Relaxed structures from a DFT study of N at the coincidence interface of Cu(111) with two sheets of graphene

They can include metastable forms and reference structures, such as a clean host or a free molecule. Learned potentials proposed many of the starting structures, and made any amorphous part.

A periodic cell (Cu108N), relaxed in r2SCAN+rVV10:
109
Lattice="10.6787 0 0 0 10.6787 0 0 0 10.6787" pbc="T T T"
N 1.778 1.781 1.779
Cu 3.684 1.774 1.778
Cu 7.117 1.781 1.78
Cu 10.55 1.788 1.781
Cu 5.359 3.576 1.781
Cu 8.869 3.58 1.78
Cu 1.78 3.689 1.781
Cu 7.114 5.349 1.78
Cu 3.577 5.368 1.779
Cu 10.66 5.364 1.782
Cu 1.778 7.12 1.78
Cu 5.345 7.123 1.779
Cu 8.889 7.117 1.78
Cu 3.573 8.877 1.777
Cu 7.12 8.891 1.779
Cu 10.657 8.873 1.78
Cu 1.775 10.552 1.777
Cu 5.365 10.66 1.779
Cu 8.875 10.664 1.778
Cu 5.361 1.778 3.578
Cu 8.87 1.782 3.578
Cu 3.581 3.583 3.583
Cu 7.113 3.57 3.57
Cu 10.653 3.583 3.585
Cu 8.888 5.347 3.566
Cu 1.779 5.366 3.58
Cu 5.343 5.35 3.565
Cu 3.567 7.123 3.569
Cu 7.117 7.121 3.564
Cu 10.667 7.12 3.57
Cu 1.776 8.876 3.577
Cu 5.345 8.893 3.564
Cu 8.891 8.893 3.566
Cu 3.58 10.655 3.584
Cu 7.119 10.67 3.569
Cu 10.653 10.659 3.584
Cu 1.779 1.777 3.686
Cu 7.116 1.78 5.348
Cu 5.343 3.566 5.346
Cu 8.888 3.566 5.348
Cu 3.563 5.35 5.347
Cu 7.114 5.346 5.344
Cu 10.67 5.347 5.347
Cu 1.778 7.122 5.349
Cu 5.341 7.123 5.344
Cu 8.892 7.12 5.344
Cu 3.562 8.893 5.348
Cu 7.118 8.895 5.345
Cu 10.67 8.893 5.348
Cu 5.346 10.672 5.348
Cu 8.89 10.674 5.348
Cu 3.575 1.779 5.365
Cu 10.661 1.781 5.366
Cu 1.78 3.576 5.364
Cu 1.777 10.662 5.368
Cu 1.778 1.781 7.119
Cu 5.345 1.78 7.119
Cu 8.889 1.782 7.119
Cu 3.567 3.57 7.117
Cu 7.115 3.565 7.118
Cu 10.668 3.571 7.118
Cu 1.778 5.348 7.117
Cu 5.341 5.346 7.118
Cu 8.891 5.345 7.118
Cu 3.561 7.121 7.119
Cu 7.117 7.12 7.119
Cu 10.673 7.119 7.118
Cu 1.777 8.892 7.121
Cu 5.343 8.896 7.12
Cu 8.893 8.894 7.12
Cu 3.566 10.67 7.12
Cu 7.119 10.675 7.12
Cu 10.667 10.67 7.12
Cu 3.573 1.781 8.871
Cu 7.118 1.782 8.889
Cu 10.658 1.782 8.873
Cu 1.778 3.579 8.87
Cu 5.344 3.566 8.89
Cu 8.888 3.569 8.889
Cu 3.563 5.348 8.889
Cu 7.116 5.345 8.893
Cu 10.672 5.348 8.889
Cu 1.777 7.118 8.889
Cu 5.341 7.121 8.894
Cu 8.893 7.118 8.893
Cu 3.564 8.894 8.891
Cu 7.119 8.894 8.894
Cu 10.671 8.891 8.891
Cu 1.775 10.665 8.874
Cu 5.346 10.674 8.89
Cu 8.891 10.674 8.891
Cu 1.776 1.785 10.551
Cu 5.364 1.78 10.66
Cu 8.873 1.784 10.66
Cu 3.58 3.582 10.654
Cu 7.115 3.571 10.668
Cu 10.654 3.586 10.653
Cu 5.343 5.348 10.672
Cu 8.889 5.347 10.674
Cu 1.779 5.364 10.661
Cu 3.567 7.121 10.668
Cu 7.117 7.12 10.674
Cu 10.667 7.117 10.669
Cu 1.776 8.874 10.658
Cu 5.346 8.894 10.672
Cu 8.89 8.89 10.673
Cu 3.581 10.658 10.652
Cu 7.12 10.67 10.668
Cu 10.653 10.657 10.655

A periodic cell (Cu107N), relaxed in r2SCAN+rVV10:
108
Lattice="10.6787 0 0 0 10.6787 0 0 0 10.6787" pbc="T T T"
N 7.113 1.57 0
Cu 8.989 1.736 0.002
Cu 1.776 1.766 0.002
Cu 5.24 1.755 0.004
Cu 0.011 3.554 0.003
Cu 3.536 3.558 0.003
Cu 7.12 3.568 0.004
Cu 1.774 5.338 0.003
Cu 5.341 5.331 0.005
Cu 8.895 5.335 0.001
Cu 3.562 7.108 0.003
Cu 7.116 7.128 0.002
Cu 10.67 7.114 0.002
Cu 1.78 8.88 0.002
Cu 5.351 8.906 0.003
Cu 8.878 8.911 0
Cu 0.017 10.649 0.002
Cu 3.541 10.654 0.002
Cu 0.015 1.765 1.794
Cu 3.536 1.768 1.795
Cu 1.774 3.561 1.79
Cu 5.319 3.558 1.803
Cu 8.913 3.559 1.8
Cu 3.557 5.338 1.782
Cu 7.117 5.334 1.782
Cu 10.673 5.34 1.78
Cu 1.777 7.114 1.78
Cu 5.342 7.12 1.777
Cu 8.89 7.123 1.776
Cu 3.562 8.889 1.78
Cu 7.115 8.911 1.765
Cu 10.673 8.888 1.779
Cu 8.906 10.649 1.794
Cu 1.778 10.659 1.79
Cu 5.328 10.655 1.791
Cu 7.118 1.74 1.876
Cu 1.776 1.77 3.568
Cu 5.327 1.768 3.583
Cu 8.907 1.766 3.582
Cu 0 3.556 3.567
Cu 3.55 3.556 3.568
Cu 7.119 3.554 3.579
Cu 1.775 5.339 3.562
Cu 5.337 5.338 3.56
Cu 8.895 5.34 3.56
Cu 3.56 7.112 3.559
Cu 7.117 7.113 3.558
Cu 10.673 7.115 3.56
Cu 1.778 8.884 3.562
Cu 5.339 8.889 3.558
Cu 8.893 8.888 3.559
Cu 0.004 10.662 3.569
Cu 3.552 10.664 3.568
Cu 7.116 10.651 3.582
Cu 0.002 1.77 5.341
Cu 3.552 1.771 5.342
Cu 7.116 1.766 5.341
Cu 1.776 3.557 5.341
Cu 5.331 3.561 5.341
Cu 8.903 3.561 5.34
Cu 3.556 5.338 5.341
Cu 7.117 5.337 5.34
Cu 10.675 5.339 5.341
Cu 1.777 7.11 5.342
Cu 5.339 7.113 5.342
Cu 8.893 7.114 5.342
Cu 3.558 8.883 5.343
Cu 7.115 8.881 5.343
Cu 10.676 8.884 5.342
Cu 1.779 10.663 5.343
Cu 5.33 10.659 5.343
Cu 8.902 10.659 5.342
Cu 1.778 1.771 7.116
Cu 5.325 1.768 7.101
Cu 8.906 1.767 7.1
Cu 0.002 3.556 7.115
Cu 3.552 3.558 7.115
Cu 7.117 3.557 7.1
Cu 1.776 5.338 7.121
Cu 5.338 5.339 7.122
Cu 8.895 5.338 7.122
Cu 3.56 7.111 7.124
Cu 7.116 7.11 7.126
Cu 10.673 7.113 7.124
Cu 1.779 8.884 7.122
Cu 5.34 8.888 7.127
Cu 8.894 8.889 7.125
Cu 0.004 10.664 7.114
Cu 3.553 10.664 7.117
Cu 7.114 10.654 7.104
Cu 7.116 1.75 8.805
Cu 0.017 1.767 8.889
Cu 3.538 1.77 8.889
Cu 1.775 3.561 8.894
Cu 5.32 3.561 8.882
Cu 8.914 3.557 8.882
Cu 3.558 5.338 8.903
Cu 7.118 5.332 8.904
Cu 10.673 5.339 8.901
Cu 1.777 7.113 8.903
Cu 5.343 7.119 8.907
Cu 8.89 7.122 8.906
Cu 3.562 8.887 8.905
Cu 7.116 8.909 8.916
Cu 10.673 8.889 8.903
Cu 1.78 10.66 8.893
Cu 5.33 10.653 8.894
Cu 8.905 10.654 8.889

A periodic cell (C52Cu84N), relaxed in r2SCAN+rVV10 with the first 38 atoms held:
137
Lattice="7.5521 4.3602 0 -7.5521 4.3602 0 0 0 22.0995" pbc="T T T"
C -0.976 0.972 15.995
C 1.734 1.643 15.992
C 3.09 1.979 15.993
C -0.589 2.314 15.988
C 0.766 2.649 15.987
C -2.912 2.985 15.992
C -1.557 3.321 15.987
C 3.477 3.32 15.992
C -5.236 3.655 15.992
C 4.833 3.656 15.995
C -3.881 3.991 15.993
C 1.154 3.991 15.98
C 2.509 4.326 15.987
C -6.204 4.662 15.993
C -1.17 4.662 15.98
C 0.186 4.997 15.978
C 5.22 4.997 15.995
C -3.493 5.333 15.992
C -2.138 5.668 15.987
C 2.897 5.668 15.988
C 4.252 6.003 15.995
C 0.573 6.339 15.98
C 1.929 6.674 15.987
C -1.75 7.01 15.988
C -0.395 7.345 15.987
C -0.008 8.686 15.992
Cu -1.072 1.363 19.25
Cu 5.219 3.543 19.25
Cu 3.962 5.725 19.25
Cu 1.446 1.365 19.251
Cu -4.851 3.544 19.251
Cu -2.331 3.541 19.253
Cu 0.188 3.544 19.256
Cu 2.705 3.545 19.253
Cu -3.59 5.722 19.251
Cu -1.074 5.722 19.256
Cu 1.443 5.726 19.256
Cu 0.183 7.905 19.253
Cu -2.329 2.093 1.216
Cu 0.192 2.095 1.219
Cu 2.707 2.093 1.223
Cu -6.104 4.273 1.223
Cu -3.586 4.274 1.224
Cu -1.07 4.274 1.224
Cu 1.448 4.273 1.224
Cu 3.965 4.273 1.217
Cu 6.483 4.273 1.216
Cu -2.328 6.451 1.221
Cu 0.19 6.454 1.225
Cu 2.704 6.455 1.221
Cu -1.069 1.367 3.26
Cu 1.447 1.367 3.272
Cu -4.845 3.549 3.272
Cu -2.329 3.545 3.269
Cu 0.189 3.546 3.272
Cu 2.708 3.547 3.27
Cu 5.224 3.546 3.26
Cu -3.588 5.729 3.273
Cu -1.068 5.727 3.273
Cu 1.449 5.725 3.273
Cu 3.964 5.728 3.26
Cu 0.188 7.908 3.269
Cu 0.182 0.641 5.317
Cu -3.589 2.814 5.316
Cu -1.072 2.814 5.316
Cu 1.448 2.82 5.317
Cu 3.967 2.821 5.317
Cu -4.848 5 5.326
Cu -2.33 4.996 5.317
Cu 0.187 4.999 5.325
Cu 2.708 5.002 5.316
Cu 5.221 4.999 5.301
Cu -1.076 7.182 5.316
Cu 1.443 7.181 5.317
Cu -2.328 2.086 7.356
Cu 0.205 2.103 7.358
Cu 2.724 2.1 7.358
Cu -6.118 4.286 7.358
Cu -3.591 4.256 7.357
Cu -1.067 4.257 7.357
Cu 1.462 4.286 7.357
Cu 3.972 4.279 7.358
Cu 6.474 4.277 7.356
Cu -2.33 6.44 7.36
Cu 0.172 6.46 7.356
Cu 2.693 6.461 7.359
Cu -0.953 1.433 9.412
Cu 1.488 1.388 9.391
Cu 5.22 3.423 9.418
Cu 2.699 3.542 9.388
Cu -4.882 3.571 9.389
Cu -2.329 3.555 9.387
Cu 0.224 3.573 9.389
Cu -3.589 5.684 9.39
Cu -1.067 5.687 9.387
Cu 1.409 5.745 9.387
Cu 3.854 5.791 9.416
Cu 0.196 7.905 9.387
N 5.231 5.008 10.288
C 0.335 1.324 12.72
C 1.69 1.659 12.68
C -0.634 2.33 12.747
C -4.31 2.665 12.715
C -2.954 3 12.74
C 2.079 3.001 12.693
C 3.435 3.339 12.737
C -5.279 3.671 12.678
C -0.246 3.671 12.697
C 1.11 4.007 12.69
C -2.568 4.342 12.695
C 7.499 4.342 12.743
C -1.213 4.679 12.692
C -4.892 5.014 12.672
C 1.499 5.348 12.694
C -3.536 5.35 12.679
C 2.855 5.683 12.741
C -0.826 6.021 12.697
C 0.531 6.355 12.69
C -3.149 6.692 12.716
C -1.793 7.028 12.746
C 0.917 7.697 12.695
C -1.987 1.996 12.802
C 6.146 4.006 12.803
C 3.821 4.678 12.797
C 5.177 5.014 12.826
Cu 0.186 0.639 21.279
Cu -3.594 2.817 21.279
Cu -1.072 2.817 21.28
Cu 1.447 2.818 21.278
Cu 3.962 2.816 21.279
Cu -4.85 4.997 21.28
Cu -2.333 4.994 21.278
Cu 0.185 4.997 21.283
Cu 2.702 4.998 21.279
Cu 5.22 4.997 21.274
Cu -1.074 7.176 21.28
Cu 1.441 7.179 21.278

A periodic cell (C52Cu84N), relaxed in r2SCAN+rVV10 with the first 38 atoms held:
137
Lattice="7.5521 4.3602 0 -7.5521 4.3602 0 0 0 22.0995" pbc="T T T"
C -0.976 0.972 15.995
C 1.734 1.643 15.992
C 3.09 1.979 15.993
C -0.589 2.314 15.988
C 0.766 2.649 15.987
C -2.912 2.985 15.992
C -1.557 3.321 15.987
C 3.477 3.32 15.992
C -5.236 3.655 15.992
C 4.833 3.656 15.995
C -3.881 3.991 15.993
C 1.154 3.991 15.98
C 2.509 4.326 15.987
C -6.204 4.662 15.993
C -1.17 4.662 15.98
C 0.186 4.997 15.978
C 5.22 4.997 15.995
C -3.493 5.333 15.992
C -2.138 5.668 15.987
C 2.897 5.668 15.988
C 4.252 6.003 15.995
C 0.573 6.339 15.98
C 1.929 6.674 15.987
C -1.75 7.01 15.988
C -0.395 7.345 15.987
C -0.008 8.686 15.992
Cu -1.072 1.363 19.25
Cu 5.219 3.543 19.25
Cu 3.962 5.725 19.25
Cu 1.446 1.365 19.251
Cu -4.851 3.544 19.251
Cu -2.331 3.541 19.253
Cu 0.188 3.544 19.256
Cu 2.705 3.545 19.253
Cu -3.59 5.722 19.251
Cu -1.074 5.722 19.256
Cu 1.443 5.726 19.256
Cu 0.183 7.905 19.253
Cu -2.325 2.092 1.22
Cu 0.193 2.089 1.218
Cu 2.712 2.092 1.222
Cu -6.101 4.274 1.22
Cu -3.583 4.271 1.221
Cu -1.065 4.272 1.215
Cu 1.452 4.272 1.214
Cu 3.97 4.27 1.22
Cu 6.488 4.273 1.221
Cu -2.326 6.453 1.219
Cu 0.193 6.452 1.214
Cu 2.713 6.454 1.216
Cu -1.065 1.367 3.268
Cu 1.456 1.365 3.269
Cu -4.841 3.544 3.268
Cu -2.32 3.546 3.265
Cu 0.196 3.543 3.257
Cu 2.712 3.545 3.265
Cu 5.231 3.546 3.268
Cu -3.58 5.723 3.269
Cu -1.064 5.725 3.257
Cu 1.455 5.726 3.257
Cu 3.97 5.725 3.267
Cu 0.195 7.903 3.265
Cu 0.196 0.632 5.31
Cu -3.578 2.819 5.31
Cu -1.059 2.818 5.31
Cu 1.451 2.818 5.311
Cu 3.968 2.818 5.312
Cu -4.84 4.996 5.322
Cu -2.319 4.999 5.312
Cu 0.195 4.996 5.297
Cu 2.709 4.999 5.311
Cu 5.229 4.997 5.319
Cu -1.065 7.172 5.311
Cu 1.453 7.172 5.311
Cu -2.301 2.097 7.349
Cu 1.453 4.273 7.348
Cu 6.489 4.253 7.348
Cu 0.198 6.444 7.348
Cu 2.734 6.462 7.348
Cu 0.199 2.075 7.351
Cu 2.701 2.097 7.355
Cu -6.092 4.255 7.354
Cu -3.564 4.282 7.354
Cu -1.053 4.274 7.351
Cu 3.962 4.281 7.352
Cu -2.331 6.456 7.354
Cu -1.061 1.324 9.377
Cu 1.462 1.327 9.386
Cu 0.197 3.423 9.402
Cu -2.328 3.538 9.383
Cu 2.727 3.54 9.387
Cu -4.802 3.568 9.387
Cu 5.206 3.564 9.38
Cu -3.609 5.741 9.387
Cu 4.016 5.74 9.379
Cu -1.159 5.779 9.408
Cu 1.574 5.79 9.393
Cu 0.2 7.914 9.384
N 0.219 5 10.283
C 0.295 1.341 12.713
C 1.65 1.677 12.704
C -2.028 2.011 12.721
C -4.353 2.682 12.716
C -2.996 3.017 12.715
C 2.036 3.019 12.744
C 3.393 3.353 12.713
C -5.321 3.688 12.705
C 6.104 4.023 12.716
C -2.607 4.359 12.738
C 7.46 4.358 12.711
C 3.78 4.695 12.721
C -4.933 5.03 12.683
C 5.136 5.03 12.704
C -3.577 5.365 12.701
C -3.19 6.707 12.709
C -1.834 7.04 12.745
C 0.875 7.71 12.74
C -0.672 2.349 12.751
C -0.286 3.688 12.821
C 1.07 4.024 12.824
C -1.254 4.694 12.815
C 1.457 5.365 12.826
C 2.81 5.7 12.756
C -0.867 6.036 12.815
C 0.489 6.371 12.819
Cu 0.187 0.635 21.275
Cu -3.588 2.817 21.275
Cu -1.071 2.815 21.278
Cu 1.447 2.814 21.279
Cu 3.962 2.817 21.275
Cu -4.848 4.997 21.279
Cu -2.332 4.996 21.279
Cu 0.187 4.997 21.277
Cu 2.706 4.998 21.278
Cu 5.222 4.996 21.277
Cu -1.074 7.178 21.278
Cu 1.446 7.178 21.279

A periodic cell (C52Cu84N), relaxed in r2SCAN+rVV10 with the first 38 atoms held:
137
Lattice="7.5521 4.3602 0 -7.5521 4.3602 0 0 0 22.0995" pbc="T T T"
C -0.976 0.972 15.995
C 1.734 1.643 15.992
C 3.09 1.979 15.993
C -0.589 2.314 15.988
C 0.766 2.649 15.987
C -2.912 2.985 15.992
C -1.557 3.321 15.987
C 3.477 3.32 15.992
C -5.236 3.655 15.992
C 4.833 3.656 15.995
C -3.881 3.991 15.993
C 1.154 3.991 15.98
C 2.509 4.326 15.987
C -6.204 4.662 15.993
C -1.17 4.662 15.98
C 0.186 4.997 15.978
C 5.22 4.997 15.995
C -3.493 5.333 15.992
C -2.138 5.668 15.987
C 2.897 5.668 15.988
C 4.252 6.003 15.995
C 0.573 6.339 15.98
C 1.929 6.674 15.987
C -1.75 7.01 15.988
C -0.395 7.345 15.987
C -0.008 8.686 15.992
Cu -1.072 1.363 19.25
Cu 5.219 3.543 19.25
Cu 3.962 5.725 19.25
Cu 1.446 1.365 19.251
Cu -4.851 3.544 19.251
Cu -2.331 3.541 19.253
Cu 0.188 3.544 19.256
Cu 2.705 3.545 19.253
Cu -3.59 5.722 19.251
Cu -1.074 5.722 19.256
Cu 1.443 5.726 19.256
Cu 0.183 7.905 19.253
Cu -2.32 2.085 1.216
Cu 0.198 2.085 1.216
Cu 2.717 2.084 1.222
Cu -6.094 4.266 1.223
Cu -3.581 4.266 1.221
Cu -1.062 4.264 1.216
Cu 1.46 4.267 1.219
Cu 3.974 4.265 1.221
Cu 6.491 4.263 1.219
Cu -2.318 6.446 1.223
Cu 0.197 6.447 1.223
Cu 2.715 6.445 1.222
Cu -1.056 1.353 3.259
Cu 1.46 1.355 3.268
Cu -4.831 3.533 3.272
Cu -2.316 3.535 3.26
Cu 0.203 3.535 3.259
Cu 2.719 3.534 3.27
Cu 5.236 3.537 3.271
Cu -3.573 5.716 3.272
Cu -1.057 5.712 3.267
Cu 1.46 5.714 3.271
Cu 3.98 5.716 3.268
Cu 0.204 7.895 3.27
Cu 0.201 0.624 5.312
Cu -3.568 2.806 5.317
Cu -1.055 2.802 5.3
Cu 1.46 2.805 5.315
Cu 3.98 2.804 5.323
Cu -4.832 4.984 5.317
Cu -2.314 4.977 5.315
Cu 0.204 4.977 5.314
Cu 2.724 4.985 5.315
Cu 5.243 4.985 5.314
Cu -1.054 7.159 5.312
Cu 1.463 7.162 5.324
Cu -2.3 2.078 7.358
Cu 0.204 2.076 7.351
Cu 2.715 2.084 7.358
Cu -1.049 4.245 7.356
Cu 6.504 4.236 7.351
Cu -6.098 4.261 7.356
Cu -3.575 4.259 7.364
Cu 1.486 4.263 7.354
Cu 4.003 4.26 7.355
Cu -2.31 6.415 7.353
Cu 0.214 6.416 7.354
Cu 2.741 6.446 7.356
Cu -1.048 1.212 9.404
Cu 1.48 1.344 9.39
Cu -4.856 3.543 9.389
Cu 2.771 3.541 9.388
Cu 5.246 3.48 9.381
Cu -2.402 3.581 9.428
Cu 0.328 3.59 9.401
Cu -3.594 5.724 9.389
Cu -1.044 5.715 9.385
Cu 1.507 5.728 9.388
Cu 3.98 5.699 9.386
Cu 0.22 7.844 9.383
N -1.022 2.784 10.287
C -0.064 0.057 12.726
C 1.677 1.732 12.718
C -4.322 2.739 12.724
C 2.065 3.075 12.712
C 3.421 3.41 12.69
C -5.291 3.745 12.697
C 6.133 4.081 12.722
C 3.81 4.752 12.716
C -4.905 5.086 12.695
C -3.548 5.421 12.702
C 1.485 5.422 12.708
C 2.841 5.757 12.71
C -0.839 6.091 12.713
C 0.517 6.428 12.699
C -3.162 6.763 12.69
C -1.807 7.099 12.696
C 0.904 7.77 12.691
C 0.323 1.398 12.773
C -2.001 2.067 12.827
C -0.644 2.403 12.833
C -2.968 3.073 12.786
C -0.257 3.746 12.816
C 1.096 4.08 12.75
C -2.58 4.415 12.76
C -1.225 4.75 12.775
C 5.165 5.089 12.761
Cu 0.189 0.632 21.278
Cu -3.588 2.814 21.278
Cu -1.069 2.812 21.276
Cu 1.45 2.814 21.28
Cu 3.966 2.812 21.279
Cu -4.847 4.994 21.276
Cu -2.33 4.993 21.28
Cu 0.19 4.993 21.282
Cu 2.709 4.994 21.277
Cu 5.224 4.992 21.276
Cu -1.07 7.172 21.277
Cu 1.447 7.174 21.281

A periodic cell (C52Cu84N), relaxed in r2SCAN+rVV10 with the first 38 atoms held:
137
Lattice="7.5521 4.3602 0 -7.5521 4.3602 0 0 0 22.0995" pbc="T T T"
C -0.976 0.972 15.995
C 1.734 1.643 15.992
C 3.09 1.979 15.993
C -0.589 2.314 15.988
C 0.766 2.649 15.987
C -2.912 2.985 15.992
C -1.557 3.321 15.987
C 3.477 3.32 15.992
C -5.236 3.655 15.992
C 4.833 3.656 15.995
C -3.881 3.991 15.993
C 1.154 3.991 15.98
C 2.509 4.326 15.987
C -6.204 4.662 15.993
C -1.17 4.662 15.98
C 0.186 4.997 15.978
C 5.22 4.997 15.995
C -3.493 5.333 15.992
C -2.138 5.668 15.987
C 2.897 5.668 15.988
C 4.252 6.003 15.995
C 0.573 6.339 15.98
C 1.929 6.674 15.987
C -1.75 7.01 15.988
C -0.395 7.345 15.987
C -0.008 8.686 15.992
Cu -1.072 1.363 19.25
Cu 5.219 3.543 19.25
Cu 3.962 5.725 19.25
Cu 1.446 1.365 19.251
Cu -4.851 3.544 19.251
Cu -2.331 3.541 19.253
Cu 0.188 3.544 19.256
Cu 2.705 3.545 19.253
Cu -3.59 5.722 19.251
Cu -1.074 5.722 19.256
Cu 1.443 5.726 19.256
Cu 0.183 7.905 19.253
Cu -2.327 2.094 1.222
Cu 0.187 2.095 1.22
Cu 2.707 2.094 1.216
Cu -6.104 4.274 1.217
Cu -3.587 4.273 1.216
Cu -1.069 4.272 1.223
Cu 1.45 4.274 1.224
Cu 3.965 4.275 1.221
Cu 6.483 4.274 1.222
Cu -2.325 6.455 1.219
Cu 0.189 6.454 1.223
Cu 2.706 6.451 1.22
Cu -1.068 1.366 3.271
Cu 1.448 1.369 3.259
Cu -4.845 3.546 3.259
Cu -2.329 3.548 3.267
Cu 0.191 3.549 3.272
Cu 2.707 3.546 3.268
Cu 5.224 3.547 3.27
Cu -3.585 5.728 3.259
Cu -1.07 5.727 3.271
Cu 1.447 5.729 3.273
Cu 3.967 5.727 3.271
Cu 0.191 7.909 3.268
Cu 0.192 0.643 5.315
Cu -3.593 2.822 5.313
Cu -1.073 2.822 5.316
Cu 1.446 2.816 5.314
Cu 3.964 2.814 5.314
Cu -4.847 5 5.299
Cu -2.333 5.002 5.315
Cu 0.187 5.001 5.327
Cu 2.705 4.997 5.316
Cu 5.223 4.999 5.324
Cu -1.068 7.181 5.316
Cu 1.45 7.182 5.316
Cu -2.345 2.102 7.353
Cu 0.178 2.103 7.357
Cu 2.706 2.087 7.353
Cu -6.096 4.279 7.356
Cu -3.594 4.279 7.353
Cu -1.082 4.286 7.359
Cu 1.446 4.257 7.358
Cu 3.969 4.256 7.355
Cu 6.499 4.287 7.355
Cu 2.706 6.441 7.358
Cu -2.311 6.463 7.355
Cu 0.207 6.462 7.359
Cu -1.108 1.39 9.382
Cu 1.337 1.429 9.414
Cu -4.844 3.423 9.415
Cu -2.324 3.546 9.388
Cu 0.155 3.572 9.389
Cu 2.709 3.552 9.39
Cu 5.265 3.573 9.384
Cu -1.029 5.748 9.392
Cu 1.447 5.686 9.39
Cu 3.968 5.684 9.382
Cu -3.471 5.797 9.405
Cu 0.185 7.907 9.391
N -4.836 5.008 10.282
C 0.316 1.336 12.749
C -2.009 2.007 12.701
C -0.653 2.342 12.709
C -2.978 3.014 12.734
C 2.057 3.011 12.746
C 3.412 3.348 12.729
C -0.267 3.684 12.695
C 1.089 4.018 12.699
C 6.124 4.019 12.698
C 7.48 4.354 12.726
C -1.236 4.691 12.702
C 3.8 4.69 12.7
C 5.155 5.026 12.698
C 1.477 5.361 12.695
C 2.832 5.698 12.71
C -0.847 6.032 12.696
C 0.509 6.368 12.699
C -1.817 7.038 12.711
C 0.897 7.709 12.745
C 1.67 1.671 12.803
C -4.334 2.679 12.755
C -5.301 3.684 12.806
C -2.591 4.356 12.753
C -4.914 5.026 12.836
C -3.558 5.362 12.81
C -3.172 6.701 12.755
Cu 0.185 0.639 21.278
Cu -3.592 2.815 21.278
Cu -1.076 2.818 21.277
Cu 1.443 2.818 21.28
Cu 3.963 2.817 21.278
Cu -4.849 4.997 21.276
Cu -2.332 4.997 21.28
Cu 0.185 4.997 21.283
Cu 2.703 4.995 21.277
Cu 5.22 4.997 21.278
Cu -1.072 7.179 21.277
Cu 1.444 7.178 21.28

A periodic cell (C52Cu84N), relaxed in r2SCAN+rVV10 with the first 38 atoms held:
137
Lattice="7.5521 4.3602 0 -7.5521 4.3602 0 0 0 22.0995" pbc="T T T"
C -0.976 0.972 15.995
C 1.734 1.643 15.992
C 3.09 1.979 15.993
C -0.589 2.314 15.988
C 0.766 2.649 15.987
C -2.912 2.985 15.992
C -1.557 3.321 15.987
C 3.477 3.32 15.992
C -5.236 3.655 15.992
C 4.833 3.656 15.995
C -3.881 3.991 15.993
C 1.154 3.991 15.98
C 2.509 4.326 15.987
C -6.204 4.662 15.993
C -1.17 4.662 15.98
C 0.186 4.997 15.978
C 5.22 4.997 15.995
C -3.493 5.333 15.992
C -2.138 5.668 15.987
C 2.897 5.668 15.988
C 4.252 6.003 15.995
C 0.573 6.339 15.98
C 1.929 6.674 15.987
C -1.75 7.01 15.988
C -0.395 7.345 15.987
C -0.008 8.686 15.992
Cu -1.072 1.363 19.25
Cu 5.219 3.543 19.25
Cu 3.962 5.725 19.25
Cu 1.446 1.365 19.251
Cu -4.851 3.544 19.251
Cu -2.331 3.541 19.253
Cu 0.188 3.544 19.256
Cu 2.705 3.545 19.253
Cu -3.59 5.722 19.251
Cu -1.074 5.722 19.256
Cu 1.443 5.726 19.256
Cu 0.183 7.905 19.253
Cu -2.322 2.092 1.216
Cu 0.196 2.092 1.223
Cu 2.714 2.093 1.224
Cu -6.101 4.275 1.221
Cu -3.582 4.273 1.216
Cu -1.061 4.274 1.22
Cu 1.454 4.273 1.224
Cu 3.972 4.27 1.22
Cu 6.49 4.274 1.223
Cu -2.323 6.454 1.223
Cu 0.195 6.453 1.224
Cu 2.712 6.453 1.217
Cu -1.062 1.367 3.268
Cu 1.458 1.369 3.272
Cu -4.838 3.547 3.26
Cu -2.319 3.546 3.259
Cu 0.197 3.546 3.272
Cu 2.715 3.549 3.273
Cu 5.235 3.546 3.271
Cu -3.578 5.725 3.268
Cu -1.061 5.726 3.271
Cu 1.459 5.728 3.27
Cu 3.975 5.725 3.26
Cu 0.2 7.905 3.273
Cu 0.197 0.641 5.317
Cu -3.578 2.818 5.301
Cu -1.064 2.821 5.315
Cu 1.458 2.82 5.326
Cu 3.976 2.815 5.316
Cu -4.836 4.994 5.315
Cu -2.318 4.993 5.314
Cu 0.202 5 5.317
Cu 2.721 5.001 5.318
Cu 5.23 5 5.314
Cu -1.059 7.178 5.325
Cu 1.462 7.182 5.318
Cu -2.322 2.096 7.353
Cu 0.191 2.105 7.357
Cu 2.718 2.075 7.356
Cu -6.101 4.28 7.361
Cu -3.573 4.266 7.353
Cu -1.038 4.283 7.354
Cu 1.479 4.28 7.36
Cu 3.979 4.258 7.359
Cu 6.481 4.279 7.355
Cu -2.31 6.435 7.356
Cu 0.219 6.465 7.358
Cu 2.729 6.457 7.362
Cu -1.047 1.365 9.385
Cu 1.43 1.39 9.389
Cu 2.72 3.502 9.388
Cu 5.246 3.504 9.383
Cu -4.933 3.609 9.42
Cu -2.199 3.615 9.4
Cu 0.243 3.566 9.392
Cu 3.98 5.595 9.419
Cu -3.569 5.735 9.389
Cu 1.457 5.724 9.394
Cu -1.016 5.752 9.389
Cu 0.171 7.928 9.387
N -3.555 2.818 10.285
C 0.353 1.248 12.702
C 1.709 1.582 12.697
C -0.616 2.254 12.723
C 2.096 2.925 12.689
C 3.451 3.262 12.703
C -0.228 3.596 12.702
C 1.128 3.931 12.688
C 6.162 3.932 12.705
C -1.198 4.602 12.724
C 3.838 4.604 12.746
C -4.875 4.936 12.744
C 5.195 4.939 12.75
C -3.519 5.272 12.743
C 1.517 5.273 12.72
C -0.809 5.943 12.693
C 0.547 6.279 12.707
C -3.133 6.614 12.703
C -1.777 6.95 12.697
C 0.936 7.62 12.728
C -0.034 8.626 12.706
C -1.97 1.92 12.786
C -4.295 2.589 12.837
C -2.938 2.925 12.832
C -5.262 3.594 12.788
C -2.551 4.266 12.785
C 2.871 5.61 12.784
Cu 0.186 0.639 21.276
Cu -3.589 2.817 21.276
Cu -1.07 2.817 21.28
Cu 1.448 2.817 21.281
Cu 3.965 2.814 21.276
Cu -4.848 4.998 21.279
Cu -2.329 4.996 21.28
Cu 0.19 4.998 21.28
Cu 2.706 4.996 21.279
Cu 5.223 4.995 21.277
Cu -1.071 7.178 21.281
Cu 1.445 7.179 21.28
